Relaxed structures from a DFT study of one In atom on free-standing monolayer 1H-TaS2 with one Ta vacancy

They can include metastable forms and reference structures, such as a clean host or a free molecule. Learned potentials proposed many of the starting structures, and made any amorphous part.

A slab (InS32Ta15), relaxed in rev-vdW-DF2:
48
Lattice="13.3021 0 0 -6.6511 11.52 0 0 0 17" pbc="T T F"
S 3.365 1.94 6.067
S 8.317 4.805 6.1
S -1.661 4.857 6.076
S 1.653 4.867 6.064
S -3.28 7.658 6.084
S 0.019 7.692 6.128
S -1.612 10.524 6.072
S 6.704 1.938 6.151
S 9.971 1.857 6.161
S 5.029 4.84 6.154
S 3.346 7.697 6.207
S 6.596 7.715 6.171
S 1.685 10.576 6.203
S 4.97 10.552 6.306
S -0.008 1.809 6.546
S -5.102 10.618 6.577
Ta 3.566 0.059 7.648
Ta 1.838 3.056 7.633
Ta 6.628 0.017 7.702
Ta 5.019 2.896 7.685
Ta 8.33 2.963 7.715
Ta 11.447 3.046 7.659
Ta 3.326 5.732 7.701
Ta 6.728 5.735 7.719
Ta 9.954 5.744 7.696
Ta -0.009 5.775 7.687
Ta 8.367 8.396 7.676
Ta -1.653 8.631 7.692
Ta 1.614 8.619 7.741
Ta 4.93 8.685 7.804
Ta 3.335 11.448 7.8
S -0.017 1.799 8.695
S -5.097 10.605 8.726
S 3.324 1.925 9.244
S 6.678 1.939 9.255
S 10.004 1.924 9.303
S -1.654 4.836 9.286
S 1.636 4.804 9.283
S 5.014 4.816 9.254
S 8.33 4.809 9.323
S 3.279 7.61 9.288
S -3.284 7.664 9.292
S -0.02 7.664 9.285
S 6.664 7.703 9.309
S -1.664 10.54 9.29
S 1.581 10.562 9.291
S 4.623 10.351 9.614
In 6.556 11.498 10.936

A slab (InS32Ta15), relaxed in rev-vdW-DF2:
48
Lattice="13.3021 0 0 -6.6511 11.52 0 0 0 17" pbc="T T F"
S 3.342 1.934 5.84
S 1.64 4.843 5.818
S 8.326 4.812 5.819
S -1.658 4.853 5.819
S -3.282 7.666 5.822
S 0.002 7.685 5.836
S -1.641 10.53 5.821
S 6.687 1.934 5.88
S 9.974 1.9 5.862
S 5.014 4.831 5.884
S 3.324 7.672 5.907
S 6.632 7.702 5.871
S 4.906 10.52 5.884
S 1.65 10.576 5.902
S -0.022 1.798 6.333
S -5.122 10.62 6.354
Ta 6.615 0.018 7.43
Ta 3.551 0.055 7.422
Ta 5.023 2.894 7.43
Ta 1.821 3.048 7.415
Ta 8.316 2.974 7.434
Ta 11.453 3.053 7.419
Ta 3.32 5.726 7.428
Ta 6.729 5.722 7.435
Ta -0.012 5.791 7.426
Ta 9.971 5.759 7.43
Ta 8.376 8.406 7.427
Ta -1.645 8.626 7.429
Ta 1.586 8.607 7.428
Ta 4.958 8.681 7.432
Ta 3.338 11.48 7.429
S -0.028 1.768 8.462
S -5.133 10.621 8.482
S 3.331 1.931 9.006
S 6.684 1.934 8.988
S 9.981 1.907 9.002
S -1.654 4.845 9.032
S 1.632 4.827 9.032
S 5.011 4.827 8.984
S 8.329 4.812 9.048
S -3.282 7.668 9.036
S -0.004 7.68 9.024
S 3.305 7.66 8.974
S 6.639 7.7 9.002
S -1.654 10.53 9.036
S 1.633 10.565 8.978
S 4.881 10.505 9.096
In 3.314 9.595 11.182

A slab (InS32Ta15), relaxed in rev-vdW-DF2:
48
Lattice="13.3021 0 0 -6.6511 11.52 0 0 0 17" pbc="T T F"
S 9.946 1.898 5.847
S -1.686 4.921 5.822
S 1.665 4.88 5.831
S 4.85 10.486 5.843
S 3.359 1.883 5.895
S 6.675 1.926 5.949
S 5.027 4.841 5.942
S 8.306 4.841 5.882
S -0.009 7.706 5.916
S -1.682 10.533 5.93
S 1.619 10.562 5.933
S -3.319 7.711 5.959
S 3.342 7.691 5.98
S 6.65 7.731 6.009
S 0 1.912 6.109
S -5.26 10.663 6.71
Ta 11.474 3.059 7.33
Ta 1.815 3.047 7.375
Ta 3.382 11.435 7.409
Ta 4.994 2.913 7.482
Ta 8.326 2.971 7.451
Ta 3.32 5.736 7.485
Ta 6.711 5.735 7.518
Ta 9.955 5.745 7.493
Ta -0.007 5.779 7.454
Ta -1.647 8.633 7.529
Ta 1.615 8.629 7.499
Ta -0.014 11.502 7.491
Ta 3.54 0.044 7.573
Ta 8.356 8.407 7.621
Ta 4.945 8.711 7.579
S -0.051 1.627 8.211
S -5.019 10.576 8.818
S 6.683 1.935 9.028
S 10.027 1.907 8.963
S -1.634 4.787 9.029
S 1.62 4.786 9.041
S 1.678 10.583 9.025
S 3.302 1.966 9.06
S 4.999 4.818 9.053
S 8.337 4.806 9.117
S -3.24 7.621 9.147
S 0.017 7.65 9.074
S 3.294 7.634 9.051
S 6.617 7.668 9.147
S -1.603 10.539 9.141
S 4.852 10.47 9.152
In 8.379 2.752 11.178

A slab (InS32Ta15), relaxed in rev-vdW-DF2:
48
Lattice="13.3021 0 0 -6.6511 11.52 0 0 0 17" pbc="T T F"
S 9.94 1.86 5.996
S -1.679 4.9 5.989
S 1.689 4.877 6.008
S 3.378 1.832 6.088
S 6.683 1.89 6.131
S 5.047 4.798 6.149
S 8.316 4.806 6.073
S -0.002 7.685 6.104
S -1.664 10.495 6.126
S 1.627 10.529 6.128
S 4.88 10.469 6.07
S 0.01 1.904 6.198
S -3.31 7.679 6.154
S 3.368 7.676 6.182
S 6.671 7.701 6.23
S -5.248 10.631 6.934
Ta 1.814 3.01 7.486
Ta 11.47 3.01 7.47
Ta 8.339 2.932 7.649
Ta -0.009 5.753 7.625
Ta 3.378 11.431 7.591
Ta 5.028 2.852 7.687
Ta 3.344 5.709 7.671
Ta 6.741 5.693 7.727
Ta 9.971 5.707 7.681
Ta -1.644 8.598 7.731
Ta 1.619 8.588 7.694
Ta -0.008 11.488 7.697
Ta 8.392 8.377 7.833
Ta 4.979 8.675 7.806
Ta -3.08 11.498 7.775
S -0.057 1.534 8.288
S -4.991 10.538 9.039
S 10.057 1.88 9.138
S 3.287 1.939 9.244
S 6.718 1.908 9.231
S -1.612 4.72 9.199
S 1.628 4.758 9.207
S 5.015 4.778 9.245
S 1.707 10.546 9.213
S 8.361 4.741 9.3
S 0.025 7.607 9.266
S 3.307 7.596 9.252
S 4.88 10.447 9.344
S -3.221 7.567 9.356
S 6.646 7.628 9.358
S -1.58 10.505 9.354
In 1.08 2.67 11.011

A slab (InS32Ta15), relaxed in rev-vdW-DF2:
48
Lattice="13.3021 0 0 -6.6511 11.52 0 0 0 17" pbc="T T F"
S 10.006 1.903 5.941
S 0.018 2.045 5.864
S 4.887 10.48 5.86
S 6.65 1.91 5.953
S 1.701 4.778 5.957
S 5.024 4.779 5.983
S 8.323 4.806 5.953
S -1.704 4.857 5.971
S -0.032 7.698 6.012
S 3.363 7.656 5.956
S -3.35 7.753 6.04
S -1.74 10.544 6.039
S 1.593 10.567 5.97
S 3.277 1.841 6.057
S 6.697 7.76 6.056
S -5.524 10.868 7.273
Ta -1.523 2.867 7.438
Ta 3.407 11.405 7.436
Ta 6.617 0.022 7.544
Ta 5.01 2.848 7.545
Ta 8.32 2.877 7.495
Ta 0.032 5.721 7.517
Ta 3.318 5.764 7.508
Ta 6.691 5.757 7.545
Ta 9.939 5.776 7.546
Ta 1.711 8.632 7.516
Ta 1.587 2.889 7.562
Ta -1.68 8.651 7.611
Ta 4.944 8.702 7.559
Ta 3.488 0.042 7.735
Ta 8.359 8.477 7.736
S 10.042 1.881 8.98
S -1.664 4.796 9.04
S 1.666 10.563 9.039
S 6.698 1.925 9.103
S 1.706 4.816 9.094
S 5.005 4.79 9.078
S 8.332 4.755 9.105
S 3.334 7.636 9.092
S 0.042 7.656 9.078
S 3.314 1.964 9.191
S -0.009 2.125 9.209
S -3.251 7.601 9.232
S 6.607 7.669 9.191
S -4.855 10.483 9.231
S -1.558 10.535 9.231
S 4.808 10.467 9.205
In 13.008 0.17 11.14

A slab (InS32Ta15), relaxed in rev-vdW-DF2:
48
Lattice="13.3021 0 0 -6.6511 11.52 0 0 0 17" pbc="T T F"
S -3.245 7.616 6.678
S -1.568 10.522 6.678
S 6.723 1.916 6.792
S 3.283 2.004 6.781
S 8.353 4.74 6.792
S -1.638 4.772 6.847
S 1.627 4.804 6.844
S 4.989 4.799 6.811
S 0.01 7.674 6.756
S 3.304 7.708 6.844
S 6.557 7.674 6.78
S 1.7 10.552 6.847
S 10.064 1.87 6.948
S 0.007 1.927 7.141
S -5.005 10.57 7.146
S 4.986 10.551 7.14
Ta 3.633 0.093 8.226
Ta 8.387 8.327 8.226
Ta 5.068 2.842 8.339
Ta 6.724 5.709 8.339
Ta -1.651 8.633 8.325
Ta 8.32 2.877 8.403
Ta -3.319 5.767 8.362
Ta 3.314 5.766 8.359
Ta -0.014 5.866 8.398
Ta 1.564 8.599 8.398
Ta -0.004 11.511 8.362
Ta -1.719 3.03 8.535
Ta 1.71 2.988 8.487
Ta 4.918 8.545 8.486
Ta 3.168 11.493 8.535
In 12.802 0.289 9.241
S -4.969 10.549 9.288
S 3.356 1.893 9.927
S 6.665 1.911 9.946
S 4.999 4.794 9.885
S 8.328 4.792 9.946
S -3.317 7.702 9.922
S 6.69 7.667 9.926
S -1.677 10.541 9.922
S -1.692 4.939 10.013
S 1.662 4.899 9.986
S 3.24 7.631 9.985
S -0.057 7.713 9.987
S 1.528 10.516 10.013
S 9.975 1.921 10.066
S 0.044 2.393 10.322
S 4.601 10.285 10.321

A slab (InS32Ta15), relaxed in rev-vdW-DF2:
48
Lattice="13.3021 0 0 -6.6511 11.52 0 0 0 17" pbc="T T F"
S 0.044 2.393 6.676
S 4.6 10.285 6.677
S 9.975 1.92 6.932
S -1.693 4.939 6.986
S 1.663 4.899 7.014
S 3.241 7.63 7.015
S -0.058 7.713 7.014
S 1.527 10.516 6.986
S 3.357 1.891 7.074
S 6.665 1.912 7.054
S 5 4.794 7.115
S 8.328 4.792 7.053
S -3.318 7.703 7.079
S 6.691 7.667 7.075
S -1.679 10.541 7.079
S -4.972 10.551 7.72
In 12.798 0.291 7.76
Ta -1.718 3.031 8.463
Ta 1.709 2.988 8.512
Ta 4.918 8.546 8.514
Ta 3.167 11.492 8.463
Ta 8.321 2.877 8.596
Ta -3.319 5.768 8.638
Ta 3.314 5.766 8.641
Ta -0.014 5.865 8.602
Ta 1.564 8.599 8.602
Ta -0.004 11.511 8.638
Ta 5.067 2.842 8.661
Ta 6.724 5.71 8.661
Ta -1.651 8.633 8.676
Ta 3.634 0.093 8.778
Ta 8.386 8.326 8.778
S 0.007 1.927 9.858
S -5.004 10.569 9.861
S 4.985 10.55 9.86
S 10.065 1.869 10.05
S 6.724 1.916 10.207
S 3.284 2.006 10.22
S 8.354 4.739 10.207
S -1.637 4.772 10.153
S 1.627 4.803 10.155
S 4.99 4.799 10.189
S 0.01 7.674 10.243
S 3.305 7.707 10.155
S 6.556 7.673 10.221
S 1.7 10.552 10.152
S -3.244 7.615 10.323
S -1.566 10.521 10.324

A slab (InS32Ta15), relaxed in rev-vdW-DF2:
48
Lattice="13.3021 0 0 -6.6511 11.52 0 0 0 17" pbc="T T F"
In 13.009 0.168 5.857
S 3.314 1.967 7.804
S -0.01 2.122 7.793
S -3.251 7.6 7.763
S 6.605 7.666 7.804
S -4.861 10.486 7.769
S -1.556 10.534 7.763
S 4.807 10.467 7.791
S 6.7 1.927 7.892
S 1.705 4.815 7.906
S 5.005 4.79 7.919
S 8.333 4.754 7.893
S 3.333 7.634 7.905
S 0.043 7.655 7.919
S 10.043 1.882 8.021
S -1.664 4.794 7.959
S 1.667 10.563 7.958
Ta 3.491 0.047 9.257
Ta 8.356 8.474 9.257
Ta 1.585 2.889 9.438
Ta -1.681 8.65 9.384
Ta 4.941 8.702 9.436
Ta 6.618 0.025 9.45
Ta 5.011 2.848 9.451
Ta 8.32 2.876 9.503
Ta 0.03 5.721 9.481
Ta 3.318 5.764 9.49
Ta 6.69 5.757 9.451
Ta 9.939 5.777 9.45
Ta 1.712 8.633 9.481
Ta -1.521 2.866 9.564
Ta 3.408 11.404 9.564
S -5.511 10.863 9.735
S 3.279 1.84 10.94
S 6.696 7.761 10.939
S 6.649 1.909 11.044
S 1.701 4.781 11.041
S 5.024 4.779 11.014
S 8.322 4.807 11.044
S -1.705 4.859 11.028
S -0.033 7.699 10.984
S 3.362 7.657 11.041
S -3.351 7.754 10.955
S -1.739 10.545 10.954
S 1.59 10.567 11.027
S 10.005 1.903 11.059
S 0.018 2.051 11.143
S 4.885 10.48 11.14

A slab (InS32Ta15), relaxed in rev-vdW-DF2:
48
Lattice="13.3021 0 0 -6.6511 11.52 0 0 0 17" pbc="T T F"
S -4.832 10.504 5.805
S 4.825 10.504 5.803
S 4.964 4.806 5.936
S 8.324 4.813 5.943
S 6.648 7.709 5.927
S -1.648 10.605 5.948
S 1.64 10.608 5.947
S 10.046 1.927 6.046
S 6.652 1.959 5.98
S -1.613 4.754 6.032
S 1.613 4.752 6.03
S -3.285 7.612 5.959
S 3.28 7.614 5.956
S -0.004 7.655 6.008
S 3.25 1.923 6.051
S -0.003 1.408 7.08
Ta -4.919 8.789 7.401
Ta 4.913 8.781 7.402
Ta 6.645 -0.001 7.513
Ta 4.99 2.932 7.544
Ta 8.315 2.936 7.546
Ta 3.326 5.727 7.542
Ta 6.635 5.745 7.472
Ta 9.971 5.72 7.542
Ta -1.697 8.693 7.51
Ta 1.69 8.697 7.506
Ta -3.347 11.439 7.546
Ta 3.355 11.44 7.537
Ta 0.004 5.747 7.6
Ta 1.801 2.991 7.721
Ta 11.495 2.997 7.722
S 6.648 7.773 8.932
S -3.346 7.697 9.033
S 3.342 7.698 9.031
S 6.653 1.942 9.084
S -0.004 1.969 9.112
S 5.012 4.85 9.106
S 8.276 4.856 9.1
S -0.001 7.739 9.065
S -4.891 10.514 9.142
S 4.887 10.513 9.14
S -1.634 10.595 9.093
S 1.635 10.596 9.086
S 3.372 1.896 9.175
S 9.928 1.891 9.174
S -1.684 4.905 9.219
S 1.681 4.902 9.221
In 6.649 9.599 11.197

A slab (InS32Ta15), relaxed in rev-vdW-DF2:
48
Lattice="13.3021 0 0 -6.6511 11.52 0 0 0 17" pbc="T T F"
In 11.718 0.917 5.795
S 0.028 2.178 7.716
S 4.779 10.409 7.715
S 6.658 1.907 7.945
S 10.015 1.899 7.944
S 1.711 4.811 7.94
S 8.329 4.802 7.945
S 3.34 7.634 7.94
S 3.297 1.863 8.023
S 5.019 4.783 7.97
S -1.696 4.871 7.961
S -3.342 7.746 8.018
S -0.024 7.695 8.002
S 6.687 7.734 8.022
S -1.727 10.543 8.018
S 1.585 10.555 7.961
S -5.42 10.81 9.006
Ta -1.491 2.873 9.444
Ta 3.418 11.376 9.444
Ta 6.62 0.021 9.537
Ta 1.588 2.909 9.523
Ta 5.023 2.863 9.535
Ta 8.308 2.884 9.504
Ta 0.035 5.714 9.504
Ta 6.684 5.74 9.535
Ta 3.322 5.763 9.518
Ta 9.944 5.778 9.537
Ta 1.72 8.634 9.504
Ta 4.927 8.692 9.522
Ta -1.673 8.647 9.591
Ta 3.488 0.073 9.698
Ta 8.333 8.464 9.697
S 10.049 1.879 10.953
S -1.668 4.785 11.031
S 1.674 10.573 11.031
S 6.696 1.922 11.101
S 0.017 1.983 11.071
S 1.701 4.801 11.085
S 5.008 4.79 11.081
S 8.335 4.761 11.101
S 3.345 7.648 11.085
S 0.04 7.658 11.065
S 4.943 10.515 11.07
S -4.976 10.554 11.054
S 3.313 1.978 11.157
S -3.261 7.627 11.205
S 6.596 7.663 11.157
S -1.584 10.532 11.205

A slab (InS32Ta15), relaxed in rev-vdW-DF2:
48
Lattice="13.3021 0 0 -6.6511 11.52 0 0 0 17" pbc="T T F"
S 3.289 2.007 6.216
S -3.257 7.628 6.155
S 6.557 7.667 6.216
S -1.584 10.525 6.154
S 6.694 1.937 6.275
S -1.679 4.776 6.348
S 1.681 4.794 6.301
S 5.001 4.792 6.292
S 8.32 4.754 6.275
S 0.041 7.656 6.317
S 3.339 7.667 6.302
S -5.002 10.567 6.349
S 1.675 10.585 6.348
S 0.01 1.927 6.384
S 10.051 1.877 6.421
S 4.987 10.547 6.385
Ta 3.5 0.098 7.646
Ta 8.315 8.439 7.646
Ta 6.603 0.034 7.829
Ta 5.004 2.86 7.837
Ta 3.316 5.765 7.846
Ta 6.676 5.755 7.837
Ta 9.922 5.783 7.829
Ta -1.676 8.647 7.778
Ta -1.522 2.881 7.944
Ta 1.567 2.919 7.892
Ta 8.321 2.875 7.886
Ta 0.02 5.711 7.884
Ta 1.714 8.646 7.884
Ta 4.906 8.703 7.893
Ta 3.394 11.396 7.945
S -5.266 10.719 8.515
S -3.356 7.748 9.343
S -1.737 10.551 9.343
S 3.287 1.857 9.363
S 6.645 1.914 9.427
S 1.712 4.841 9.446
S 5.012 4.786 9.397
S 8.315 4.807 9.427
S -1.723 4.893 9.415
S 3.314 7.616 9.447
S -0.04 7.702 9.376
S 6.685 7.744 9.364
S 1.551 10.565 9.416
S 10.005 1.903 9.451
S -0.004 2.335 9.758
S 4.626 10.355 9.759
In -6.508 11.436 10.846

A slab (InS32Ta15), relaxed in rev-vdW-DF2:
48
Lattice="13.3021 0 0 -6.6511 11.52 0 0 0 17" pbc="T T F"
S 6.639 1.913 6.924
S -0.011 2.076 6.87
S -1.684 4.839 6.924
S 1.67 4.831 6.914
S 4.964 4.812 6.923
S 8.309 4.811 6.922
S -3.315 7.657 6.928
S 3.299 7.657 6.92
S -4.872 10.492 6.866
S 4.848 10.492 6.859
S -1.643 10.571 6.915
S 1.62 10.566 6.918
S 3.294 1.913 6.969
S 9.984 1.913 6.969
S -0.01 7.684 6.973
S 6.64 7.71 6.971
In 13.293 0.006 8.51
Ta -1.647 2.941 8.497
Ta 1.627 2.947 8.498
Ta 5.02 2.909 8.497
Ta 8.256 2.908 8.497
Ta 0.005 5.734 8.498
Ta 6.637 5.713 8.497
Ta 3.306 5.769 8.497
Ta 9.966 5.758 8.497
Ta -4.934 8.649 8.497
Ta -1.698 8.68 8.498
Ta 1.685 8.668 8.497
Ta 4.907 8.652 8.496
Ta -3.299 11.468 8.499
Ta -0.008 11.508 8.497
Ta 3.286 11.462 8.497
S 3.295 1.914 10.028
S 9.984 1.913 10.025
S -0.01 7.684 10.021
S 6.639 7.709 10.023
S 6.64 1.913 10.071
S -0.011 2.082 10.132
S -1.685 4.839 10.071
S 1.671 4.832 10.081
S 4.965 4.812 10.072
S 8.309 4.811 10.072
S -3.315 7.656 10.067
S 3.299 7.658 10.074
S -4.866 10.489 10.136
S 4.843 10.489 10.141
S -1.641 10.57 10.081
S 1.62 10.566 10.076

A slab (InS32Ta15), relaxed in rev-vdW-DF2:
48
Lattice="13.3021 0 0 -6.6511 11.52 0 0 0 17" pbc="T T F"
In -6.508 11.435 6.154
S -0.004 2.336 7.239
S 4.623 10.353 7.237
S 10.004 1.903 7.544
S 3.285 1.856 7.636
S 6.644 1.915 7.571
S 1.712 4.84 7.553
S 5.011 4.786 7.602
S 8.315 4.808 7.57
S -1.723 4.894 7.582
S 3.314 7.616 7.552
S -0.041 7.703 7.622
S 6.686 7.746 7.634
S 1.551 10.564 7.581
S -3.356 7.749 7.657
S -1.739 10.552 7.657
S -5.271 10.722 8.491
Ta -1.522 2.881 9.052
Ta 1.566 2.917 9.108
Ta 8.321 2.876 9.11
Ta 0.019 5.713 9.114
Ta 1.714 8.646 9.113
Ta 4.906 8.704 9.105
Ta 3.394 11.397 9.052
Ta 6.603 0.034 9.168
Ta 5.004 2.86 9.162
Ta 3.316 5.765 9.153
Ta 6.677 5.756 9.161
Ta 9.922 5.783 9.168
Ta -1.677 8.648 9.223
Ta 3.498 0.098 9.356
Ta 8.315 8.439 9.354
S 0.009 1.927 10.614
S 10.05 1.877 10.575
S -1.679 4.776 10.649
S 4.988 10.549 10.61
S 1.675 10.586 10.649
S 6.695 1.937 10.722
S 1.68 4.794 10.697
S 5.002 4.792 10.707
S 8.32 4.754 10.722
S 0.041 7.656 10.681
S 3.339 7.668 10.696
S -5.003 10.567 10.654
S 3.291 2.008 10.785
S -3.257 7.628 10.845
S 6.557 7.666 10.783
S -1.584 10.527 10.846
